Relaxed point defects in PbCa3S4 (I4132)

Each is one defect in a periodic cell, named by the atoms that it adds and removes. Nearby atoms may have rearranged, and its site needn't be the most stable one. Unless it was free, the lattice is the bulk crystal's, which may come from another functional.

One S vacancy (Ca24Pb8S31, charge +2), relaxed in r2SCAN+rVV10:
63
Lattice="0 0 -11.508 0 11.508 0 11.508 0 0" pbc="T T T"
Pb 1.419 1.423 -10.058
Ca 7.192 1.416 -10.097
Ca 4.316 4.333 -10.08
Pb 10.057 4.325 -10.097
Ca 1.457 7.214 -10.128
S 4.312 7.188 -10.067
Ca 7.179 7.197 -10.098
S 10.076 7.248 -10.144
S 1.445 10.014 -10.128
Ca 4.346 10.04 -10.09
S 7.194 10.068 -10.074
Ca 10.045 10.05 -10.099
S 4.365 1.429 -10.015
S 10.01 1.356 -10.048
S 7.122 4.3 -10
S 1.502 4.39 -10.036
S 7.145 7.181 -7.277
S 4.38 10.09 -7.276
Ca 4.499 1.436 -7.225
S 7.193 1.434 -7.199
Ca 9.886 1.407 -7.199
S 4.251 4.274 -7.208
Ca 7.188 4.322 -7.203
Ca 1.453 4.594 -7.195
Ca 4.36 7.203 -7.214
Pb 10.007 7.209 -7.203
S 1.532 7.366 -7.192
Ca 7.199 10.044 -7.219
Pb 1.461 10.08 -7.214
S 10.024 10.127 -7.201
S 10.155 4.183 -7.142
S 4.229 1.493 -4.451
S 10.137 1.423 -4.359
S 7.198 4.226 -4.405
S 1.441 4.258 -4.375
Ca 7.2 1.427 -4.313
Ca 4.307 4.309 -4.335
Ca 10.086 4.294 -4.327
S 4.243 7.113 -4.332
Ca 1.442 7.206 -4.265
Pb 7.196 7.185 -4.299
S 10.149 7.174 -4.267
Pb 4.333 10.045 -4.307
S 7.264 10.138 -4.338
Ca 10.069 10.058 -4.299
S 1.376 10.109 -4.241
Ca 1.427 1.44 -4.04
S 7.241 1.354 -1.457
S 10.146 4.296 -1.524
S 4.236 4.369 -1.453
Ca 10.068 7.197 -1.453
Pb 4.38 1.428 -1.421
Ca 10.026 1.416 -1.427
Pb 7.191 4.335 -1.448
Ca 1.436 4.371 -1.427
S 1.439 7.187 -1.446
Ca 4.315 7.183 -1.432
S 7.189 7.244 -1.39
Ca 1.422 10.014 -1.417
S 4.311 10 -1.383
Ca 7.208 10.042 -1.439
S 10.076 10.072 -1.444
S 1.346 1.445 -1.267

One S vacancy (Ca24Pb8S31, charge -2, atomic moments summing to 0.8 μB), loosely relaxed in r2SCAN+rVV10:
63
Lattice="0 0 -11.508 0 11.508 0 11.508 0 0" pbc="T T T"
S 1.488 4.482 -10.176
S 10.057 7.287 -10.16
S 1.448 9.96 -10.198
S 4.428 1.429 -10.059
Ca 7.196 1.428 -10.122
S 9.961 1.386 -10.1
Pb 10.193 4.223 -10.09
Ca 4.25 4.274 -10.08
Ca 1.451 7.216 -10.107
S 4.333 7.194 -10.095
Ca 7.183 7.205 -10.101
Ca 4.27 10.102 -10.086
S 7.196 10.06 -10.099
Ca 10.128 10.123 -10.098
S 7.097 4.325 -10.037
Pb 1.432 1.506 -8.028
Ca 4.446 1.426 -7.268
Ca 1.445 4.388 -7.261
S 7.124 7.192 -7.286
Pb 1.421 10.135 -7.303
S 4.426 10.051 -7.277
S 7.189 1.441 -7.21
Ca 9.932 1.421 -7.24
S 4.345 4.32 -7.213
Ca 7.18 4.325 -7.239
S 1.515 7.017 -7.197
Ca 4.299 7.181 -7.243
Pb 10.117 7.202 -7.244
Ca 7.195 10.06 -7.25
S 9.963 10.126 -7.207
S 10.043 4.247 -7.139
S 4.303 1.498 -4.466
Ca 1.425 1.42 -4.379
S 10.066 1.435 -4.369
S 7.197 4.241 -4.419
S 1.438 4.291 -4.373
Ca 4.293 4.302 -4.368
Ca 1.442 7.184 -4.352
Pb 4.281 10.08 -4.36
Ca 7.2 1.433 -4.333
Ca 10.095 4.292 -4.348
S 4.255 7.113 -4.335
Pb 7.194 7.188 -4.343
S 10.136 7.184 -4.265
S 7.267 10.134 -4.345
Ca 10.087 10.082 -4.335
S 1.375 10.068 -4.244
S 1.391 1.453 -1.615
S 7.291 1.374 -1.489
Ca 1.442 4.297 -1.458
S 10.139 4.318 -1.547
S 4.252 4.389 -1.481
S 1.438 7.2 -1.505
Ca 10.099 7.208 -1.451
S 10.066 10.069 -1.473
Pb 4.207 1.434 -1.374
Ca 10.129 1.426 -1.429
Pb 7.193 4.294 -1.431
Ca 4.283 7.192 -1.438
S 7.189 7.267 -1.405
S 4.328 9.996 -1.397
Ca 1.43 10.112 -1.425
Ca 7.212 10.081 -1.441

One S vacancy (Ca24Pb8S31, charge +1, atomic moments summing to 0.3 μB), relaxed in r2SCAN+rVV10:
63
Lattice="0 0 -11.508 0 11.508 0 11.508 0 0" pbc="T T T"
Ca 7.193 1.418 -10.092
S 10.006 1.361 -10.056
Ca 4.312 4.328 -10.074
Pb 10.068 4.318 -10.09
Ca 1.454 7.212 -10.097
S 4.313 7.188 -10.071
Ca 7.177 7.199 -10.086
S 10.072 7.255 -10.145
S 1.446 10.025 -10.116
Ca 4.343 10.043 -10.082
S 7.195 10.066 -10.076
Ca 10.051 10.06 -10.095
S 4.374 1.427 -10.012
S 7.121 4.306 -10.004
S 1.503 4.392 -10.05
Pb 1.429 1.423 -9.933
S 7.13 7.183 -7.272
S 4.386 10.083 -7.273
Ca 4.439 1.435 -7.217
S 7.194 1.433 -7.202
Ca 9.948 1.417 -7.198
S 4.279 4.284 -7.206
Ca 7.184 4.32 -7.202
Ca 1.454 4.458 -7.198
S 1.513 7.246 -7.192
Ca 4.329 7.197 -7.211
Pb 10.054 7.209 -7.199
Ca 7.198 10.049 -7.217
S 10.016 10.132 -7.202
Pb 1.453 10.209 -7.212
S 10.119 4.204 -7.139
S 4.264 1.495 -4.431
S 7.198 4.233 -4.398
S 1.441 4.274 -4.361
Ca 7.201 1.429 -4.316
S 10.106 1.426 -4.349
Ca 4.305 4.308 -4.336
Ca 10.087 4.294 -4.327
S 4.246 7.114 -4.323
Ca 1.441 7.2 -4.29
Pb 7.194 7.187 -4.314
S 10.143 7.178 -4.259
Pb 4.322 10.052 -4.315
S 7.265 10.134 -4.333
Ca 10.073 10.065 -4.304
Ca 1.425 1.438 -4.171
S 1.376 10.095 -4.238
S 7.258 1.358 -1.454
S 10.141 4.306 -1.522
S 1.365 1.446 -1.383
Pb 4.332 1.431 -1.421
Ca 10.06 1.419 -1.434
Ca 1.437 4.344 -1.435
Pb 7.191 4.321 -1.446
S 4.241 4.377 -1.45
S 1.438 7.191 -1.442
Ca 4.303 7.186 -1.43
S 7.189 7.249 -1.384
Ca 10.079 7.201 -1.449
Ca 1.424 10.045 -1.419
S 4.315 9.997 -1.377
Ca 7.209 10.053 -1.437
S 10.073 10.068 -1.443

One S vacancy (Ca24Pb8S31, charge -1, atomic moments summing to 0.4 μB), relaxed in r2SCAN+rVV10:
63
Lattice="0 0 -11.508 0 11.508 0 11.508 0 0" pbc="T T T"
S 1.454 9.951 -10.178
Ca 7.189 1.426 -10.069
Ca 4.278 4.315 -10.066
Pb 10.125 4.302 -10.085
S 1.489 4.477 -10.14
Ca 1.452 7.214 -10.07
S 4.327 7.189 -10.075
Ca 7.179 7.204 -10.074
S 10.059 7.275 -10.147
Ca 4.305 10.057 -10.074
S 7.197 10.07 -10.079
Ca 10.097 10.089 -10.089
S 4.371 1.427 -9.976
S 10.001 1.382 -10.026
S 7.103 4.312 -10.012
Pb 1.446 1.46 -9.38
S 7.109 7.191 -7.265
S 4.401 10.084 -7.269
Pb 1.414 10.296 -7.299
Ca 4.397 1.439 -7.2
S 7.19 1.439 -7.189
Ca 9.976 1.416 -7.19
Ca 1.455 4.316 -7.247
S 4.328 4.299 -7.202
Ca 7.181 4.316 -7.209
S 1.5 7.005 -7.193
Ca 4.279 7.189 -7.217
Pb 10.15 7.207 -7.208
Ca 7.192 10.066 -7.22
S 9.984 10.137 -7.203
S 10.079 4.215 -7.138
S 4.29 1.5 -4.418
S 7.2 4.239 -4.397
S 1.441 4.271 -4.367
Ca 1.441 7.185 -4.355
Ca 1.427 1.424 -4.299
Ca 7.202 1.432 -4.31
S 10.084 1.431 -4.346
Ca 4.295 4.309 -4.348
Ca 10.098 4.294 -4.336
S 4.251 7.115 -4.318
Pb 7.195 7.194 -4.332
S 10.14 7.182 -4.254
Pb 4.284 10.061 -4.344
S 7.271 10.137 -4.328
Ca 10.087 10.074 -4.319
S 1.376 10.084 -4.247
S 1.393 1.45 -1.561
Ca 1.44 4.307 -1.457
S 10.139 4.315 -1.531
S 4.249 4.386 -1.458
S 1.44 7.196 -1.484
S 10.071 10.073 -1.451
Pb 4.212 1.431 -1.389
S 7.295 1.372 -1.437
Ca 10.126 1.426 -1.419
Pb 7.19 4.305 -1.432
Ca 4.287 7.193 -1.426
Ca 10.1 7.208 -1.443
S 7.192 7.263 -1.379
S 4.326 9.999 -1.379
Ca 1.432 10.092 -1.428
Ca 7.212 10.074 -1.432

One S vacancy (Ca24Pb8S31, charge -3, atomic moments summing to 0.4 μB), loosely relaxed in r2SCAN+rVV10:
63
Lattice="0 0 -11.508 0 11.508 0 11.508 0 0" pbc="T T T"
S 9.918 1.384 -10.162
S 1.497 4.454 -10.159
S 10.061 7.29 -10.166
S 1.452 9.964 -10.208
S 4.437 1.426 -10.085
Ca 7.183 1.428 -10.134
Pb 10.211 4.18 -10.067
Ca 4.251 4.255 -10.068
Ca 1.454 7.212 -10.095
S 4.336 7.189 -10.104
Ca 7.188 7.207 -10.108
Ca 4.257 10.111 -10.084
S 7.194 10.056 -10.115
Ca 10.143 10.137 -10.094
S 7.1 4.332 -10.045
Pb 1.414 1.496 -7.649
Ca 4.42 1.426 -7.278
Ca 9.941 1.424 -7.28
Ca 1.452 4.359 -7.252
S 7.135 7.194 -7.297
Pb 10.124 7.216 -7.254
S 4.458 10.018 -7.284
Ca 7.188 10.071 -7.261
Pb 1.411 10.191 -7.309
S 7.183 1.448 -7.225
Ca 7.18 4.324 -7.242
S 4.379 4.359 -7.213
S 1.528 7.001 -7.2
Ca 4.306 7.18 -7.247
S 9.914 10.112 -7.214
S 10.007 4.286 -7.137
Ca 1.44 1.425 -4.414
Ca 7.207 1.436 -4.356
S 10.048 1.436 -4.357
S 4.348 1.498 -4.44
S 7.198 4.248 -4.416
Ca 4.292 4.295 -4.381
Ca 10.1 4.285 -4.357
Ca 1.446 7.187 -4.36
Pb 7.199 7.191 -4.361
Pb 4.275 10.096 -4.386
Ca 10.086 10.092 -4.356
S 1.44 4.317 -4.349
S 4.262 7.112 -4.332
S 10.139 7.187 -4.266
S 7.264 10.132 -4.346
S 1.373 10.058 -4.236
S 1.382 1.45 -1.631
S 7.277 1.371 -1.51
Ca 10.122 1.426 -1.453
Ca 1.441 4.28 -1.455
S 10.139 4.322 -1.548
S 4.253 4.391 -1.481
S 1.439 7.191 -1.499
Ca 10.102 7.209 -1.452
S 10.062 10.065 -1.483
Pb 4.206 1.431 -1.383
Pb 7.195 4.288 -1.434
Ca 4.283 7.192 -1.44
S 7.191 7.265 -1.414
S 4.326 9.992 -1.402
Ca 1.429 10.116 -1.429
Ca 7.209 10.079 -1.449

One Ca vacancy (Ca23Pb8S32, charge -2), relaxed in r2SCAN+rVV10:
63
Lattice="0 0 -11.508 0 11.508 0 11.508 0 0" pbc="T T T"
Pb 10.161 4.318 -10.176
Ca 7.194 1.445 -10.08
S 10.001 1.364 -10.066
Pb 1.439 1.516 -10.149
Ca 4.275 4.325 -10.105
Ca 1.453 7.15 -10.144
S 4.319 7.195 -10.066
Ca 7.177 7.19 -10.087
S 10.066 7.264 -10.142
S 1.448 9.992 -10.124
Ca 4.322 10.055 -10.09
S 7.199 10.071 -10.069
Ca 10.078 10.07 -10.101
S 4.387 1.432 -9.999
S 7.11 4.317 -9.996
S 1.502 4.378 -9.958
S 7.123 7.203 -7.272
S 4.391 10.073 -7.276
S 7.193 1.434 -7.198
Ca 4.314 1.466 -7.197
Ca 10.07 1.456 -7.181
Ca 1.448 4.31 -7.173
S 4.337 4.318 -7.191
Ca 7.18 4.307 -7.198
S 1.508 7.139 -7.195
Ca 4.308 7.169 -7.207
Pb 10.097 7.161 -7.194
Pb 1.439 10.076 -7.204
Ca 7.194 10.084 -7.211
S 9.997 10.149 -7.199
S 1.436 1.488 -7.118
S 10.048 4.254 -7.11
S 4.32 1.508 -4.391
S 1.441 4.313 -4.412
S 7.198 4.253 -4.396
S 10.066 1.431 -4.322
Ca 1.425 1.509 -4.277
Ca 7.21 1.451 -4.317
Ca 4.245 4.317 -4.28
Ca 10.149 4.297 -4.273
S 4.253 7.128 -4.319
Pb 7.193 7.172 -4.3
S 10.134 7.191 -4.255
S 1.376 10.068 -4.266
Pb 4.294 10.068 -4.288
S 7.267 10.144 -4.331
Ca 10.083 10.08 -4.295
Ca 1.44 7.112 -4.239
S 1.381 1.324 -1.504
Ca 10.114 1.47 -1.452
S 10.109 4.311 -1.502
S 7.28 1.362 -1.444
Pb 4.228 1.54 -1.443
Pb 7.194 4.31 -1.435
S 4.28 4.375 -1.437
Ca 4.243 7.146 -1.425
Ca 10.146 7.153 -1.444
S 1.442 7.286 -1.439
S 7.191 7.27 -1.381
Ca 1.431 10.047 -1.437
S 4.339 9.983 -1.38
Ca 7.207 10.071 -1.435
S 10.049 10.064 -1.444

One Ca vacancy (Ca23Pb8S32, charge -1, atomic moments summing to 0.7 μB), relaxed in r2SCAN+rVV10:
63
Lattice="0 0 -11.508 0 11.508 0 11.508 0 0" pbc="T T T"
Ca 7.194 1.436 -10.07
S 10 1.37 -10.068
Pb 1.439 1.5 -10.135
Ca 4.273 4.325 -10.068
Pb 10.162 4.32 -10.091
Ca 1.454 7.157 -10.135
S 4.322 7.19 -10.072
Ca 7.179 7.202 -10.079
S 10.066 7.263 -10.139
S 1.448 9.995 -10.126
Ca 4.32 10.054 -10.079
S 7.198 10.073 -10.077
Ca 10.079 10.073 -10.092
S 4.388 1.434 -10.005
S 7.116 4.319 -10.042
S 1.5 4.38 -9.971
S 7.124 7.195 -7.269
S 4.392 10.071 -7.272
S 7.194 1.442 -7.199
Ca 10.072 1.445 -7.18
Ca 4.313 1.457 -7.2
Ca 1.449 4.311 -7.17
S 4.343 4.316 -7.195
Ca 7.177 4.306 -7.199
S 1.509 7.137 -7.194
Ca 4.307 7.176 -7.207
Pb 10.104 7.186 -7.19
Pb 1.439 10.075 -7.203
Ca 7.193 10.084 -7.211
S 9.994 10.146 -7.198
S 1.436 1.491 -7.122
S 10.04 4.25 -7.13
S 4.32 1.505 -4.391
S 1.439 4.312 -4.388
S 7.196 4.252 -4.354
Ca 7.208 1.443 -4.329
S 10.064 1.437 -4.317
Ca 1.425 1.501 -4.283
Ca 4.245 4.314 -4.324
Ca 10.145 4.299 -4.314
S 4.254 7.123 -4.315
Pb 7.193 7.19 -4.317
S 1.376 10.066 -4.264
Pb 4.288 10.065 -4.313
S 7.268 10.142 -4.322
Ca 10.085 10.081 -4.303
Ca 1.439 7.12 -4.247
S 10.132 7.188 -4.249
S 1.383 1.336 -1.506
Ca 10.118 1.433 -1.451
S 9.937 4.319 -1.514
S 7.275 1.406 -1.446
Pb 4.228 1.455 -1.445
Pb 7.193 4.309 -1.436
S 4.45 4.387 -1.446
Ca 4.246 7.187 -1.426
S 7.195 7.227 -1.379
Ca 10.145 7.197 -1.441
S 1.444 7.262 -1.439
Ca 1.429 10.044 -1.438
S 4.346 10.002 -1.376
Ca 7.21 10.071 -1.434
S 10.043 10.068 -1.444

One Pb vacancy (Ca24Pb7S32, charge -2), relaxed in r2SCAN+rVV10:
63
Lattice="0 0 -11.508 0 11.508 0 11.508 0 0" pbc="T T T"
Ca 7.192 1.432 -10.068
S 9.974 1.391 -10.064
Pb 10.176 4.21 -10.075
Ca 4.258 4.272 -10.063
S 1.486 4.415 -10.078
Ca 1.446 7.194 -10.081
S 4.325 7.195 -10.07
Ca 7.178 7.206 -10.074
S 10.054 7.29 -10.133
S 1.446 9.976 -10.122
Ca 4.279 10.109 -10.073
S 7.193 10.059 -10.074
Ca 10.112 10.128 -10.086
S 4.411 1.434 -10.022
S 7.096 4.332 -10.011
Ca 4.273 1.45 -7.251
S 7.115 7.201 -7.261
S 4.39 10.065 -7.266
Pb 1.437 10.179 -7.303
S 7.192 1.443 -7.187
Ca 10.106 1.44 -7.232
Ca 1.45 4.261 -7.239
S 4.319 4.319 -7.193
Ca 7.176 4.296 -7.213
S 1.499 7.097 -7.183
Ca 4.298 7.178 -7.218
Pb 10.099 7.194 -7.223
Ca 7.192 10.101 -7.224
S 9.994 10.14 -7.193
S 1.431 1.49 -7.102
S 10.065 4.248 -7.121
S 4.329 1.502 -4.414
S 7.198 4.253 -4.396
Ca 1.431 1.446 -4.321
Ca 7.206 1.439 -4.333
S 10.059 1.439 -4.317
S 1.44 4.326 -4.318
Ca 4.292 4.302 -4.335
Ca 10.099 4.289 -4.32
S 4.251 7.117 -4.312
Ca 1.438 7.181 -4.308
Pb 7.192 7.194 -4.32
Pb 4.287 10.1 -4.321
S 7.27 10.135 -4.324
Ca 10.087 10.094 -4.306
S 10.133 7.189 -4.24
S 1.378 10.056 -4.222
S 1.39 1.449 -1.542
S 7.288 1.379 -1.459
S 10.138 4.321 -1.52
S 1.437 7.196 -1.455
Ca 10.126 1.428 -1.395
Ca 1.438 4.28 -1.402
Pb 7.191 4.288 -1.412
S 4.246 4.393 -1.449
Ca 4.286 7.193 -1.413
Ca 10.093 7.209 -1.425
S 7.187 7.273 -1.379
S 4.319 9.995 -1.374
Ca 1.426 10.116 -1.385
Ca 7.208 10.089 -1.419
S 10.066 10.067 -1.447
Pb 4.209 1.439 -1.333

One interstitial S atom (Ca24Pb8S33, charge -2), loosely relaxed in r2SCAN+rVV10:
65
Lattice="0 0 -11.508 0 11.508 0 11.508 0 0" pbc="T T T"
S 9.767 1.677 -10.441
S 1.751 9.856 -10.315
Ca 9.961 10.077 -10.237
Ca 7.165 1.467 -10.091
Pb 10.069 4.317 -10.083
S 1.509 4.418 -10.078
Ca 1.474 7.194 -10.089
S 4.368 7.159 -10.079
Ca 7.202 7.207 -10.064
S 10.083 7.342 -10.149
Ca 4.409 10.047 -10.093
S 7.199 10.081 -10.078
Pb 1.436 1.387 -10.046
S 4.441 1.442 -9.984
Ca 4.304 4.314 -10.048
S 7.1 4.358 -9.999
S 11.297 11.505 -8.633
S 7.098 7.151 -7.264
S 4.439 10.061 -7.286
S 7.198 1.428 -7.188
Ca 4.402 1.457 -7.175
Ca 1.474 4.308 -7.181
S 4.368 4.345 -7.188
Ca 7.203 4.301 -7.199
S 1.506 7.084 -7.196
Ca 4.305 7.19 -7.217
Pb 10.065 7.186 -7.181
Ca 7.161 10.044 -7.172
Pb 1.438 10.112 -7.225
S 10.082 4.164 -7.117
Ca 9.965 1.429 -7.028
S 1.738 1.648 -6.947
S 9.765 9.829 -6.822
S 7.207 4.251 -4.382
Ca 7.194 1.432 -4.324
S 10.064 1.433 -4.296
Ca 1.462 1.452 -4.3
S 4.367 1.515 -4.335
S 1.451 4.337 -4.291
Ca 4.304 4.318 -4.338
Ca 10.106 4.298 -4.33
S 4.257 7.122 -4.31
Ca 1.438 7.191 -4.322
Pb 7.211 7.207 -4.334
Pb 4.291 10.074 -4.343
S 7.194 10.141 -4.256
S 10.142 7.133 -4.211
Ca 10.043 10.034 -4.209
S 1.344 10.067 -4.205
S 1.349 1.442 -1.551
S 7.197 1.365 -1.503
Ca 10.048 1.47 -1.546
S 10.146 4.368 -1.549
S 1.45 7.169 -1.468
Ca 1.464 10.055 -1.455
S 10.065 10.073 -1.46
Pb 4.293 1.431 -1.416
Ca 1.44 4.316 -1.44
Pb 7.214 4.301 -1.424
S 4.257 4.385 -1.446
Ca 4.302 7.19 -1.42
Ca 10.101 7.206 -1.431
S 7.198 7.255 -1.375
S 4.369 9.992 -1.424
Ca 7.195 10.072 -1.437

One interstitial Ca atom (Ca25Pb8S32, charge +2), relaxed in r2SCAN+rVV10:
65
Lattice="0 0 -11.508 0 11.508 0 11.508 0 0" pbc="T T T"
Pb 1.733 1.773 -10.4
Ca 9.801 9.886 -10.294
S 10.044 7.174 -10.167
S 1.457 9.894 -10.241
S 9.943 1.296 -10.051
Ca 7.17 1.419 -10.056
Pb 10.033 4.298 -10.08
S 1.56 4.406 -10.113
Ca 4.377 4.375 -10.062
Ca 1.448 7.174 -10.111
S 4.309 7.192 -10.066
Ca 7.143 7.167 -10.085
Ca 4.293 10.031 -10.09
S 7.099 10.051 -10.09
S 4.383 1.468 -10.015
S 7.162 4.301 -9.99
Ca 0.248 11.504 -8.635
S 7.164 7.21 -7.274
S 4.384 10.035 -7.251
Ca 4.288 1.473 -7.177
S 7.098 1.456 -7.177
Ca 1.449 4.329 -7.158
S 4.309 4.314 -7.198
Ca 7.145 4.34 -7.179
S 1.562 7.097 -7.156
Ca 4.38 7.128 -7.201
Pb 10.031 7.209 -7.185
Ca 7.17 10.089 -7.212
S 9.941 10.211 -7.211
S 10.046 4.333 -7.099
S 1.444 1.611 -7.027
Ca 9.804 1.621 -6.973
Pb 1.729 9.736 -6.867
S 4.304 1.508 -4.375
S 7.193 4.254 -4.375
Ca 7.166 1.45 -4.292
Ca 1.419 1.477 -4.302
S 10.049 1.452 -4.255
S 1.433 4.315 -4.319
Ca 4.307 4.326 -4.326
Ca 10.073 4.335 -4.278
S 4.254 7.133 -4.314
Pb 7.191 7.179 -4.31
S 10.142 7.201 -4.279
S 7.252 10.148 -4.336
Ca 10.047 10.082 -4.325
Ca 1.444 7.123 -4.247
S 1.38 10.033 -4.23
Pb 4.402 10.052 -4.239
S 1.382 1.477 -1.528
Pb 4.399 1.452 -1.516
Pb 7.192 4.326 -1.45
S 10.144 4.299 -1.481
Ca 1.444 4.384 -1.511
Ca 10.069 7.165 -1.481
Ca 1.419 10.031 -1.456
Ca 7.162 10.054 -1.471
S 10.048 10.051 -1.502
S 7.253 1.355 -1.428
Ca 10.05 1.421 -1.431
S 4.253 4.374 -1.44
S 1.431 7.192 -1.439
Ca 4.301 7.181 -1.43
S 7.183 7.252 -1.383
S 4.304 9.998 -1.382

One interstitial Ca atom (Ca25Pb8S32, charge +1, atomic moments summing to 0.5 μB), relaxed in r2SCAN+rVV10:
65
Lattice="0 0 -11.508 0 11.508 0 11.508 0 0" pbc="T T T"
Pb 1.678 1.731 -10.359
S 1.467 9.871 -10.285
Ca 9.851 9.908 -10.262
S 10.032 7.172 -10.178
Pb 10.044 4.293 -10.063
S 1.548 4.382 -10.128
Ca 4.368 4.372 -10.065
Ca 1.44 7.163 -10.125
S 4.304 7.193 -10.082
Ca 7.138 7.176 -10.086
Ca 4.309 10.048 -10.129
S 7.136 10.051 -10.123
S 10.033 1.254 -9.978
Ca 7.204 1.411 -10.045
S 4.398 1.481 -10.041
S 7.162 4.297 -9.998
Ca 0.411 11.331 -8.465
S 4.527 10.142 -7.391
S 1.465 6.991 -7.276
S 7.129 7.211 -7.277
Ca 4.304 1.479 -7.202
S 7.132 1.482 -7.179
Ca 1.439 4.316 -7.166
S 4.308 4.333 -7.203
Ca 7.139 4.349 -7.184
Ca 4.33 7.175 -7.204
Pb 10.048 7.222 -7.198
Ca 7.195 10.095 -7.229
S 9.911 10.192 -7.198
S 10.026 4.326 -7.1
S 1.462 1.644 -6.998
Ca 9.85 1.602 -7.009
Pb 1.959 9.588 -6.652
S 4.294 1.508 -4.388
S 7.181 4.262 -4.378
Ca 1.393 1.488 -4.284
Ca 7.153 1.454 -4.302
S 10.018 1.475 -4.258
S 1.422 4.344 -4.317
Ca 4.292 4.319 -4.335
Ca 10.065 4.343 -4.284
S 4.261 7.111 -4.308
Ca 1.445 7.183 -4.292
Pb 7.184 7.187 -4.328
S 10.134 7.21 -4.282
Pb 4.333 10.033 -4.307
Ca 10.011 10.1 -4.316
S 7.211 10.153 -4.338
S 1.235 10.162 -4.085
Pb 4.387 1.446 -1.521
S 1.369 1.501 -1.496
Pb 7.181 4.33 -1.454
S 10.129 4.3 -1.481
Ca 1.432 4.389 -1.514
S 1.422 7.191 -1.464
Ca 10.062 7.176 -1.486
Ca 7.155 10.054 -1.477
S 10.01 10.054 -1.479
S 7.256 1.36 -1.418
Ca 10.05 1.415 -1.423
S 4.243 4.376 -1.445
Ca 4.29 7.182 -1.438
S 7.173 7.247 -1.389
Ca 1.396 10.044 -1.44
S 4.302 9.997 -1.424

One interstitial Pb atom (Ca24Pb9S32, charge +4), loosely relaxed in r2SCAN+rVV10:
65
Lattice="0 0 -11.508 0 11.508 0 11.508 0 0" pbc="T T T"
Pb 1.795 1.819 -10.455
Ca 9.763 9.836 -10.328
S 10.047 7.141 -10.159
S 1.405 9.912 -10.221
Pb 10.008 4.341 -10.109
S 1.546 4.392 -10.107
Ca 4.386 4.39 -10.069
Ca 1.442 7.133 -10.096
S 4.279 7.207 -10.055
Ca 7.124 7.162 -10.091
Ca 4.33 10.029 -10.094
S 7.098 10.063 -10.084
S 10.036 1.254 -9.968
Ca 7.17 1.423 -10.049
S 4.388 1.454 -10.005
S 7.164 4.296 -9.99
Pb 0.304 11.485 -8.62
S 7.167 7.22 -7.28
S 4.388 10.048 -7.253
S 10.011 10.247 -7.275
S 7.098 1.447 -7.19
Ca 4.326 1.481 -7.171
S 4.279 4.299 -7.21
Ca 7.128 4.346 -7.178
Ca 1.438 4.371 -7.176
S 1.555 7.115 -7.159
Ca 4.393 7.109 -7.196
Pb 10.006 7.161 -7.156
Ca 7.167 10.09 -7.225
S 1.383 1.594 -7.051
S 10.048 4.361 -7.111
Ca 9.767 1.668 -6.944
Pb 1.807 9.679 -6.802
S 4.284 1.498 -4.386
S 7.19 4.253 -4.378
S 7.277 10.151 -4.372
S 10.063 1.44 -4.256
Ca 1.415 1.464 -4.263
Ca 7.164 1.455 -4.29
S 1.424 4.286 -4.348
Ca 4.305 4.324 -4.33
Ca 10.061 4.339 -4.273
S 4.245 7.142 -4.317
Pb 7.185 7.171 -4.304
S 10.147 7.204 -4.283
Ca 10.055 10.076 -4.299
Ca 1.441 7.102 -4.229
S 1.388 10.041 -4.241
Pb 4.445 10.047 -4.21
Ca 10.057 1.429 -1.457
S 1.381 1.468 -1.512
Pb 4.427 1.464 -1.535
Pb 7.183 4.338 -1.46
S 10.146 4.298 -1.477
Ca 1.44 4.397 -1.527
Ca 10.054 7.162 -1.489
Ca 1.412 10.046 -1.491
Ca 7.158 10.052 -1.481
S 10.059 10.064 -1.502
S 7.277 1.353 -1.404
S 4.243 4.372 -1.438
S 1.421 7.219 -1.411
Ca 4.298 7.185 -1.426
S 7.178 7.256 -1.383
S 4.275 10.007 -1.372

One interstitial Pb atom (Ca24Pb9S32, charge +2), loosely relaxed in r2SCAN+rVV10:
65
Lattice="0 0 -11.508 0 11.508 0 11.508 0 0" pbc="T T T"
Pb 1.749 1.793 -10.432
S 1.566 9.853 -10.298
Ca 9.789 9.925 -10.284
S 10.054 7.218 -10.156
Ca 7.147 1.436 -10.064
S 9.877 1.378 -10.12
Pb 10.019 4.312 -10.085
S 1.557 4.41 -10.108
Ca 4.38 4.379 -10.062
Ca 1.456 7.167 -10.116
S 4.324 7.181 -10.066
Ca 7.155 7.174 -10.087
Ca 4.323 10.018 -10.107
S 7.101 10.062 -10.083
S 4.375 1.464 -10.006
S 7.158 4.312 -9.989
Pb 0.275 11.49 -8.638
S 7.16 7.202 -7.275
S 4.374 10.037 -7.264
S 7.103 1.448 -7.183
Ca 4.317 1.482 -7.164
Ca 1.45 4.339 -7.153
S 4.316 4.318 -7.201
Ca 7.152 4.333 -7.177
S 1.562 7.092 -7.163
Ca 4.383 7.121 -7.206
Pb 10.019 7.2 -7.175
Ca 7.144 10.079 -7.199
S 10.049 4.298 -7.108
S 9.87 10.145 -7.125
S 1.53 1.646 -6.98
Ca 9.801 1.587 -6.986
Pb 1.752 9.705 -6.837
S 4.314 1.506 -4.364
S 7.193 4.256 -4.374
S 10.051 1.445 -4.268
Ca 1.423 1.481 -4.285
Ca 7.167 1.452 -4.296
S 1.432 4.318 -4.315
Ca 4.307 4.325 -4.329
Ca 10.072 4.329 -4.287
S 4.249 7.135 -4.317
Pb 7.193 7.177 -4.306
S 10.139 7.192 -4.267
S 7.236 10.149 -4.321
Ca 10.03 10.072 -4.297
Ca 1.437 7.116 -4.246
S 1.367 10.035 -4.226
Pb 4.413 10.052 -4.229
Ca 10.036 1.438 -1.453
S 1.369 1.47 -1.531
Pb 4.402 1.451 -1.526
Pb 7.193 4.331 -1.45
S 10.142 4.312 -1.489
Ca 1.439 4.383 -1.515
Ca 10.067 7.176 -1.47
Ca 1.431 10.027 -1.472
Ca 7.169 10.051 -1.469
S 10.056 10.064 -1.486
S 7.238 1.354 -1.439
S 4.248 4.37 -1.44
S 1.43 7.184 -1.447
Ca 4.305 7.178 -1.429
S 7.185 7.25 -1.384
S 4.322 9.995 -1.399
